Relaxed structures: In0.5Al0.1875Ga0.3125As/In0.125Ga0.875As0.125Sb0.875 on InP(001)

Each layer is strained to the substrate's lattice, and an alloy is one quasirandom cell.

A superlattice of the two layers (Al4As27Ga27In17Sb21), relaxed in r2SCAN:
96
Lattice="8.3226 0 0 0 8.3226 0 0 0 36.4692" pbc="T T T"
In 8.287 0.006 0.724
In 0.001 4.156 0.679
Ga 4.157 4.172 0.709
In 4.193 8.312 0.765
As 2.18 4.155 2.133
As 6.141 4.247 2.174
As 2.067 0.012 2.255
As 6.253 8.238 2.357
In 6.208 2.135 3.748
In 2.11 6.207 3.746
Al 6.212 6.192 3.703
In 2.121 2.123 3.765
As 8.205 6.124 5.133
As 4.28 6.236 5.234
As 8.321 2.192 5.266
As 4.17 2.081 5.374
Ga 8.285 4.198 6.646
In 8.285 8.283 6.641
Ga 4.193 4.196 6.652
Ga 4.203 8.283 6.658
As 2.078 4.273 7.948
As 2.185 8.215 8.049
As 6.238 4.172 8.056
As 6.138 0 8.159
Al 2.113 6.209 9.444
In 2.111 2.117 9.452
Ga 6.203 2.12 9.452
Al 6.214 6.216 9.453
As 8.322 6.236 10.723
As 8.207 2.081 10.844
As 4.168 6.133 10.829
As 4.271 2.183 10.953
Ga 4.211 4.202 12.348
In 4.199 8.279 12.349
In 8.268 4.199 12.366
In 8.273 8.279 12.353
As 2.192 4.164 13.721
As 2.077 0 13.844
As 6.121 4.278 13.899
As 6.233 8.196 13.982
In 2.133 2.124 15.338
In 2.115 6.2 15.344
In 6.191 2.092 15.37
Al 6.192 6.221 15.417
As 0.013 2.175 16.84
As 8.24 6.139 16.777
As 4.225 6.256 16.922
As 4.146 2.059 16.994
Ga 8.305 4.171 18.234
Ga 4.174 4.173 18.276
In 0.065 8.305 18.273
Ga 4.106 8.303 18.359
Sb 2.066 4.164 19.795
Sb 6.254 4.153 19.847
Sb 6.184 0 19.926
As 2.152 8.319 19.852
Ga 2.081 1.997 21.304
Ga 2.093 6.324 21.273
Ga 6.25 2.097 21.449
Ga 6.239 6.218 21.428
Sb 4.127 2.076 22.938
Sb 4.112 6.245 22.909
Sb 0.055 6.256 22.901
Sb 0.039 2.061 22.979
Ga 0.051 4.202 24.508
Ga 4.112 4.175 24.469
Ga 0.029 8.275 24.535
Ga 4.131 8.308 24.487
Sb 6.214 4.268 25.997
Sb 6.218 8.214 26.019
Sb 2.112 4.187 26.113
Sb 2.103 8.302 26.122
Ga 2.103 2.09 27.637
In 6.227 2.079 27.646
Ga 2.185 6.239 27.729
Ga 6.121 6.245 27.726
Sb 0 6.205 29.169
As 4.139 6.266 29.236
Sb 0.102 2.132 29.264
Sb 4.065 2.057 29.322
Ga 4.139 4.278 30.697
Ga 0.024 4.197 30.8
Ga 4.067 8.211 30.805
In 0.112 8.298 30.957
Sb 2.115 4.2 32.34
Sb 6.213 4.185 32.286
Sb 6.11 8.298 32.426
As 2.236 8.289 32.459
Ga 2.162 2.02 33.845
Ga 6.175 2.122 33.892
Ga 6.206 6.198 33.939
Ga 2.138 6.306 33.891
Sb 0.008 2.06 35.342
Sb 0.021 6.264 35.388
Sb 4.165 2.154 35.533
Sb 4.158 6.17 35.525
